Relaxed structures from a DFT study of these cases:
- a top Si atom (originally bonded to 4 O) carrying 1 acac (the surface has 1 H on its O atoms) on amorphous SiO2 with 1.4 free OH per nm²
- a top Si atom (originally bonded to 4 O) carrying 2 acac (the surface has 2 H on its O atoms) on amorphous SiO2 with 1.4 free OH per nm²
- a top Si atom (originally bonded to 4 O) on amorphous SiO2 with 1.4 free OH per nm²

They can include metastable forms and reference structures, such as a clean host or a free molecule. Learned potentials proposed many of the starting structures, and made any amorphous part.

A slab (C10H24O62Si29), relaxed in r2SCAN+rVV10 with the first 34 atoms held:
125
Lattice="12.0481 0 0 -0.1842 12.0409 0 0 0 30" pbc="T T F"
H 6.495 8.504 6
H 1.397 2.37 6.221
H 5.891 4.253 6.189
H 11.44 11.547 6.235
O 0.269 11.591 6.618
O 0.771 2.226 6.933
O 8.161 3.645 7.092
H 10.633 4.226 7.212
Si 6.606 3.958 7.436
Si 6.571 8.685 7.449
Si 0.771 0.764 7.654
O 7.192 10.182 7.744
H 2.94 4.14 7.884
Si 9.444 3.98 8.027
O 5.941 2.668 8.148
O 7.549 7.546 8.092
O 5.076 8.57 8.086
O 2.237 0.405 8.21
O 6.488 5.182 8.481
O 9.145 0.083 8.704
O 11.695 0.874 8.784
O 9.067 5.368 8.81
O 3.884 10.753 8.875
O 9.703 2.679 8.951
Si 7.654 6.183 8.968
Si 7.948 10.878 9.001
Si 3.326 0.06 9.346
Si 10.2 1.178 9.301
Si 4.285 9.267 9.312
O 8.806 9.659 9.647
O 2.968 8.441 9.835
O 6.863 11.426 10.101
O 5.329 9.28 10.562
O 2.308 11.819 10.685
Si 3.037 4.291 9.377
O 4.469 1.139 9.636
Si 5.364 2.461 9.625
O 3.082 5.881 9.58
O 4.414 3.696 10.025
O 1.813 3.642 10.233
O 7.337 6.423 10.532
O 6.685 2.346 10.553
Si 2.871 7.054 10.645
O 10.356 1.05 10.88
Si 9.114 9.446 11.26
O 1.449 6.906 11.369
O 9.088 3.183 11.617
O 10.553 10.053 11.645
O 11.751 3.169 11.708
O 4.128 7.106 11.692
Si 7.046 11.528 11.701
Si 7.673 2.449 11.796
Si 1.308 3.354 11.759
O 8.988 7.918 11.795
Si 10.439 2.288 11.933
Si 5.04 8.441 11.945
Si 7.669 6.975 12.017
Si 1.977 0.3 12.148
O 7.968 10.275 12.073
O 8.123 0.845 12.191
O 1.986 1.943 12.246
O 6.445 7.931 12.525
O 0.28 11.837 12.456
O 5.729 11.794 12.595
O 1.585 4.674 12.703
O 11.397 6.012 12.826
Si 0.948 6.213 12.759
O 4.22 9.4 12.919
O 6.858 2.997 13.036
Si 11.245 10.73 12.963
O 7.783 5.791 13.111
O 2.802 11.69 13.242
H 10.842 6.662 13.273
O 10.319 1.609 13.363
H 5.044 6.055 13.542
O 0.038 9.549 13.682
Si 9.107 0.557 13.93
O 1.433 7.248 13.925
O 10.016 11.316 13.897
Si 3.549 10.436 13.956
Si 5.975 11.99 14.251
O 5.408 5.752 14.376
O 7.561 11.615 14.394
H 11.395 4.034 14.485
Si 7.116 2.618 14.608
Si 7.011 5.585 14.58
Si 1.09 8.71 14.609
O 5.959 1.464 14.85
O 2.466 9.578 14.795
O 8.518 1.84 14.859
O 4.79 11.045 14.856
H 9.399 8.75 15.156
O 7.133 4.076 15.281
O 9.864 7.939 15.388
C 11.306 3.752 15.537
H 10.504 3.014 15.581
O 7.627 6.656 15.574
H 0.193 3.32 15.885
O 9.832 5.524 15.905
H 11.506 8.347 15.981
O 0.427 8.513 16.06
C 10.911 4.953 16.312
Si 8.999 6.975 16.519
H 5.912 9.951 16.91
O 8.189 8.439 17.192
C 11.666 5.423 17.378
H 0.521 4.899 17.652
O 8.3 5.907 17.838
O 10.304 7.304 17.756
C 7.075 8.455 17.828
C 6.393 9.778 17.878
C 11.34 6.607 18.034
H 7.129 10.569 18.019
H 6.294 4.201 18.385
C 7.186 6.104 18.433
C 6.521 7.329 18.428
H 0.676 8.054 18.649
H 5.631 9.82 18.653
H 5.579 7.42 18.946
C 6.625 4.918 19.141
C 0.18 7.182 19.083
H 0.932 6.471 19.416
H 7.408 4.431 19.723
H 5.785 5.176 19.781
H 11.63 7.526 19.927

A slab (C10H24O62Si29), relaxed in r2SCAN+rVV10 with the first 34 atoms held:
125
Lattice="12.0481 0 0 -0.1842 12.0409 0 0 0 30" pbc="T T F"
H 6.495 8.504 6
H 1.397 2.37 6.221
H 5.891 4.253 6.189
H 11.44 11.547 6.235
O 0.269 11.591 6.618
O 0.771 2.226 6.933
O 8.161 3.645 7.092
H 10.633 4.226 7.212
Si 6.606 3.958 7.436
Si 6.571 8.685 7.449
Si 0.771 0.764 7.654
O 7.192 10.182 7.744
H 2.94 4.14 7.884
Si 9.444 3.98 8.027
O 5.941 2.668 8.148
O 7.549 7.546 8.092
O 5.076 8.57 8.086
O 2.237 0.405 8.21
O 6.488 5.182 8.481
O 9.145 0.083 8.704
O 11.695 0.874 8.784
O 9.067 5.368 8.81
O 3.884 10.753 8.875
O 9.703 2.679 8.951
Si 7.654 6.183 8.968
Si 7.948 10.878 9.001
Si 3.326 0.06 9.346
Si 10.2 1.178 9.301
Si 4.285 9.267 9.312
O 8.806 9.659 9.647
O 2.968 8.441 9.835
O 6.863 11.426 10.101
O 5.329 9.28 10.562
O 2.308 11.819 10.685
Si 3.053 4.292 9.374
O 3.123 5.884 9.544
O 4.469 1.136 9.634
Si 5.368 2.454 9.622
O 4.424 3.689 10.029
O 1.827 3.665 10.241
O 6.703 2.317 10.524
O 7.328 6.421 10.535
Si 2.885 7.042 10.619
O 10.353 1.058 10.883
O 1.443 6.868 11.3
Si 9.115 9.444 11.266
O 9.075 3.195 11.612
O 11.736 3.193 11.66
O 4.122 7.104 11.675
O 10.56 10.011 11.691
Si 7.047 11.528 11.701
Si 7.665 2.452 11.781
Si 1.292 3.362 11.753
O 8.983 7.905 11.798
Si 10.435 2.31 11.926
Si 5.024 8.433 11.941
Si 7.641 6.973 12.022
Si 1.972 0.295 12.149
O 7.97 10.275 12.074
O 8.131 0.849 12.192
O 1.943 1.938 12.237
O 6.438 7.946 12.539
O 0.299 11.78 12.485
H 10.811 6.789 12.576
O 5.729 11.799 12.587
O 1.555 4.671 12.718
Si 0.951 6.216 12.709
O 11.387 6.04 12.774
O 4.22 9.4 12.921
O 6.809 3.001 12.988
Si 11.234 10.71 13.016
O 7.771 5.811 13.126
O 2.836 11.727 13.227
O 10.327 1.653 13.366
O 1.439 7.275 13.841
O -0.035 9.54 13.824
Si 9.089 0.602 13.902
Si 3.551 10.455 13.942
O 9.995 11.361 13.888
Si 5.963 12.001 14.245
O 7.552 11.647 14.395
Si 7.054 2.638 14.565
Si 1.11 8.684 14.64
O 5.916 1.477 14.824
O 8.473 1.894 14.796
Si 7.486 5.599 14.755
H 6.179 7.402 14.849
O 2.444 9.623 14.76
O 4.795 11.042 14.85
H 11.128 5.976 15.007
O 6.998 4.094 15.23
O 6.213 6.51 15.2
O 8.864 5.976 15.433
H 11.096 2.042 15.899
O 11.291 6.111 15.948
H 8.937 10.221 15.974
O 0.649 8.352 16.132
H 0.082 7.538 16.185
Si 9.828 6.022 16.824
O 9.884 4.211 16.899
O 9.756 7.823 16.897
C 10.872 2.082 16.969
C 9.036 10.038 17.048
H 9.881 1.645 17.097
C 8.816 8.588 17.301
H 10.06 10.3 17.321
C 10.84 3.513 17.385
H 11.615 1.511 17.52
H 8.321 10.664 17.578
O 8.357 5.862 17.882
C 7.658 8.113 17.912
H 5.656 5.741 17.987
C 7.482 6.757 18.166
H 6.884 8.809 18.199
C 11.8 4.032 18.253
O 10.799 6.158 18.347
H 0.54 3.39 18.616
C 11.711 5.336 18.723
C 6.227 6.237 18.777
H 1.194 6.681 19.249
H 5.617 7.03 19.205
H 6.465 5.488 19.532
C 0.624 5.878 19.725
H 1.307 5.118 20.096
H 0.075 6.327 20.553

A slab (C10H24O62Si29), relaxed in r2SCAN+rVV10 with the first 34 atoms held:
125
Lattice="12.0481 0 0 -0.1842 12.0409 0 0 0 30" pbc="T T F"
H 6.495 8.504 6
H 1.397 2.37 6.221
H 5.891 4.253 6.189
H 11.44 11.547 6.235
O 0.269 11.591 6.618
O 0.771 2.226 6.933
O 8.161 3.645 7.092
H 10.633 4.226 7.212
Si 6.606 3.958 7.436
Si 6.571 8.685 7.449
Si 0.771 0.764 7.654
O 7.192 10.182 7.744
H 2.94 4.14 7.884
Si 9.444 3.98 8.027
O 5.941 2.668 8.148
O 7.549 7.546 8.092
O 5.076 8.57 8.086
O 2.237 0.405 8.21
O 6.488 5.182 8.481
O 9.145 0.083 8.704
O 11.695 0.874 8.784
O 9.067 5.368 8.81
O 3.884 10.753 8.875
O 9.703 2.679 8.951
Si 7.654 6.183 8.968
Si 7.948 10.878 9.001
Si 3.326 0.06 9.346
Si 10.2 1.178 9.301
Si 4.285 9.267 9.312
O 8.806 9.659 9.647
O 2.968 8.441 9.835
O 6.863 11.426 10.101
O 5.329 9.28 10.562
O 2.308 11.819 10.685
Si 3.053 4.292 9.375
O 3.122 5.884 9.546
O 4.469 1.136 9.634
Si 5.368 2.454 9.622
O 4.425 3.689 10.029
O 1.828 3.663 10.241
O 6.704 2.316 10.522
O 7.33 6.42 10.535
Si 2.885 7.043 10.62
O 10.353 1.058 10.883
O 1.444 6.87 11.304
Si 9.116 9.445 11.265
O 9.076 3.195 11.613
O 11.736 3.193 11.66
O 4.123 7.104 11.675
O 10.56 10.013 11.689
Si 7.047 11.528 11.701
Si 7.665 2.452 11.78
Si 1.292 3.361 11.754
O 8.984 7.906 11.796
Si 10.436 2.31 11.926
Si 5.026 8.432 11.942
Si 7.644 6.974 12.021
Si 1.972 0.294 12.149
O 7.971 10.276 12.074
O 8.131 0.85 12.192
O 1.942 1.937 12.24
O 6.44 7.946 12.537
O 0.299 11.779 12.485
H 10.809 6.783 12.599
O 5.729 11.8 12.587
O 1.557 4.67 12.717
Si 0.951 6.214 12.712
O 11.388 6.033 12.778
O 4.223 9.399 12.923
O 6.807 3.004 12.986
Si 11.234 10.71 13.016
O 7.781 5.814 13.127
O 2.837 11.726 13.227
O 10.329 1.65 13.365
O 1.435 7.272 13.846
O -0.036 9.538 13.822
Si 9.089 0.603 13.901
Si 3.551 10.454 13.942
O 9.995 11.359 13.887
Si 5.963 12.003 14.245
O 7.552 11.648 14.397
Si 7.054 2.642 14.562
Si 1.107 8.683 14.642
O 5.916 1.48 14.823
O 8.473 1.897 14.791
Si 7.493 5.603 14.755
O 2.443 9.621 14.758
H 6.196 7.411 14.861
O 4.795 11.043 14.85
H 11.15 5.947 15.048
O 7.002 4.098 15.228
O 6.218 6.512 15.195
O 8.87 5.984 15.438
H 11.078 2.046 15.903
O 11.298 6.096 15.989
H 9.04 10.203 15.951
O 0.645 8.358 16.133
H 0.087 7.539 16.202
Si 9.82 6.011 16.839
O 9.861 4.204 16.904
O 9.77 7.813 16.924
C 10.839 2.069 16.971
C 9.055 10.032 17.03
H 9.847 1.626 17.078
C 8.818 8.585 17.284
C 10.799 3.492 17.411
H 10.056 10.296 17.378
H 11.575 1.49 17.523
H 8.303 10.663 17.499
O 8.337 5.867 17.884
C 7.636 8.118 17.855
H 5.672 5.671 17.98
C 7.456 6.767 18.131
H 6.855 8.819 18.107
C 11.727 3.99 18.32
O 10.77 6.136 18.386
H 0.442 3.334 18.712
C 6.193 6.261 18.738
C 11.633 5.289 18.806
H 5.544 7.069 19.067
H 1.528 5.583 19.623
H 6.424 5.596 19.571
C 0.488 5.763 19.899
H 0.335 6.824 20.077
H 0.295 5.204 20.817

A slab (C10H24O62Si29), relaxed in r2SCAN+rVV10 with the first 34 atoms held:
125
Lattice="12.0481 0 0 -0.1842 12.0409 0 0 0 30" pbc="T T F"
H 6.495 8.504 6
H 1.397 2.37 6.221
H 5.891 4.253 6.189
H 11.44 11.547 6.235
O 0.269 11.591 6.618
O 0.771 2.226 6.933
O 8.161 3.645 7.092
H 10.633 4.226 7.212
Si 6.606 3.958 7.436
Si 6.571 8.685 7.449
Si 0.771 0.764 7.654
O 7.192 10.182 7.744
H 2.94 4.14 7.884
Si 9.444 3.98 8.027
O 5.941 2.668 8.148
O 7.549 7.546 8.092
O 5.076 8.57 8.086
O 2.237 0.405 8.21
O 6.488 5.182 8.481
O 9.145 0.083 8.704
O 11.695 0.874 8.784
O 9.067 5.368 8.81
O 3.884 10.753 8.875
O 9.703 2.679 8.951
Si 7.654 6.183 8.968
Si 7.948 10.878 9.001
Si 3.326 0.06 9.346
Si 10.2 1.178 9.301
Si 4.285 9.267 9.312
O 8.806 9.659 9.647
O 2.968 8.441 9.835
O 6.863 11.426 10.101
O 5.329 9.28 10.562
O 2.308 11.819 10.685
Si 2.899 4.28 9.377
Si 5.316 2.526 9.628
O 2.939 5.869 9.603
O 4.483 1.145 9.652
O 4.27 3.69 9.995
O 1.663 3.62 10.236
O 7.358 6.45 10.541
O 6.567 2.729 10.621
Si 2.872 7.064 10.658
O 10.436 1.059 10.896
Si 9.182 9.493 11.252
O 1.482 6.986 11.459
O 9.155 3.248 11.579
O 10.693 9.96 11.596
Si 7.695 2.56 11.747
O 4.163 7.106 11.657
Si 7.149 11.626 11.663
O 8.066 0.994 11.783
Si 1.278 3.312 11.802
O 9.012 7.966 11.808
Si 5.044 8.45 11.931
Si 10.356 2.224 12.028
O 11.747 3.042 12.009
Si 7.674 7.043 12.011
O 8.135 10.419 12.086
Si 2.057 0.296 12.168
O 2.049 1.934 12.252
O 6.478 8.034 12.516
O 0.387 11.775 12.517
O 5.863 11.787 12.626
O 1.636 4.655 12.697
Si 1.037 6.193 12.806
H 10.897 6.767 12.797
O 11.486 6.013 12.9
O 4.263 9.401 12.94
Si 11.412 10.58 12.925
O 7.16 3.017 13.151
O 7.758 5.944 13.18
O 2.927 11.729 13.247
O 10.015 1.591 13.489
O 0.225 9.39 13.622
O 10.235 11.099 13.917
O 1.603 7.143 14.026
Si 3.689 10.49 13.975
Si 6.247 0.106 14.227
Si 9.525 0.333 14.426
H -0.015 3.383 14.412
O 7.7 12.029 14.449
H 6.323 7.75 14.555
Si 1.291 8.644 14.604
O 5.766 1.586 14.712
Si 6.67 2.963 14.675
Si 7.143 5.7 14.709
O 6.033 4.466 14.793
O 2.588 9.626 14.814
O 4.95 11.095 14.851
O 6.41 7.054 15.212
C 0.298 3.513 15.449
H 1.214 4.096 15.488
O 8.382 5.275 15.633
O 7.799 2.813 15.798
O 9.986 0.612 15.949
H 0.472 2.512 15.851
O 0.644 8.391 16.075
H 9.904 1.539 16.222
O 10.132 3.485 16.2
C 11.234 4.153 16.195
H 0.462 9.181 16.589
Si 8.524 4.031 16.777
H 0.255 5.915 16.771
C 11.384 5.356 16.866
H 4.36 4.406 17.235
O 6.963 4.499 17.56
C 10.402 5.801 17.746
O 9.288 5.192 17.93
O 8.768 2.749 18.064
C 6.132 3.701 18.123
C 4.744 4.225 18.242
H 9.934 7.802 18.193
H 8.666 0.126 18.389
H 11.628 7.379 18.528
C 7.832 2.044 18.584
C 6.497 2.443 18.594
C 10.602 7.023 18.574
H 4.765 5.193 18.745
H 4.087 3.541 18.774
H 5.753 1.805 19.046
C 8.272 0.758 19.192
H 10.308 6.823 19.604
H 7.464 0.242 19.705
H 9.096 0.943 19.882
